Relaxed structures from a DFT study of a 4-layer stack of H-MoTe2 in AbA BcB CbC AcA stacking; sites lettered from the bottom, anions in capitals

They can include metastable forms, forms that only their symmetry keeps from distorting, and reference structures, such as a clean host or a free molecule. Many lattices were held, and may come from another functional.

A free-standing sheet (4 Mo and 8 Te atoms), relaxed in r2SCAN+rVV10:
12
Lattice="3.0624 -1.7681 0 3.0624 1.7681 0 0 0 38" pbc="T T F"
Te 0 0 6.476
Mo 2.042 0 8.272
Te 0 0 10.073
Te 2.042 0 13.641
Mo 4.083 0 15.438
Te 2.042 0 17.239
Te 4.083 0 20.761
Mo 2.042 0 22.562
Te 4.083 0 24.359
Te 0 0 27.927
Mo 4.083 0 29.728
Te 0 0 31.524

A free-standing sheet (4 Mo and 8 Te atoms), relaxed in rev-vdW-DF2:
12
Lattice="3.0509 -1.7614 0 3.0509 1.7614 0 0 0 39" pbc="T T F"
Te 0 0 7.088
Mo 2.034 0 8.903
Te 0 0 10.722
Te 2.034 0 14.163
Mo 4.068 0 15.978
Te 2.034 0 17.799
Te 4.068 0 21.201
Mo 2.034 0 23.022
Te 4.068 0 24.837
Te 0 0 28.278
Mo 4.068 0 30.097
Te 0 0 31.912

A free-standing sheet (4 Mo and 8 Te atoms), relaxed in optB86b-vdW:
12
Lattice="3.047 -1.7592 0 3.047 1.7592 0 0 0 39" pbc="T T F"
Te 0 0 7.075
Mo 2.031 0 8.89
Te 0 0 10.711
Te 2.031 0 14.158
Mo 4.063 0 15.975
Te 2.031 0 17.796
Te 4.063 0 21.204
Mo 2.031 0 23.025
Te 4.063 0 24.842
Te 0 0 28.289
Mo 4.063 0 30.11
Te 0 0 31.925

A free-standing sheet (4 Mo and 8 Te atoms), relaxed in LDA:
12
Lattice="3.0005 -1.7324 0 3.0005 1.7324 0 0 0 39" pbc="T T F"
Te 0 0 7.31
Mo 2 0 9.108
Te 0 0 10.914
Te 2 0 14.249
Mo 4.001 0 16.049
Te 2 0 17.855
Te 4.001 0 21.145
Mo 2 0 22.951
Te 4.001 0 24.751
Te 0 0 28.086
Mo 4.001 0 29.892
Te 0 0 31.69
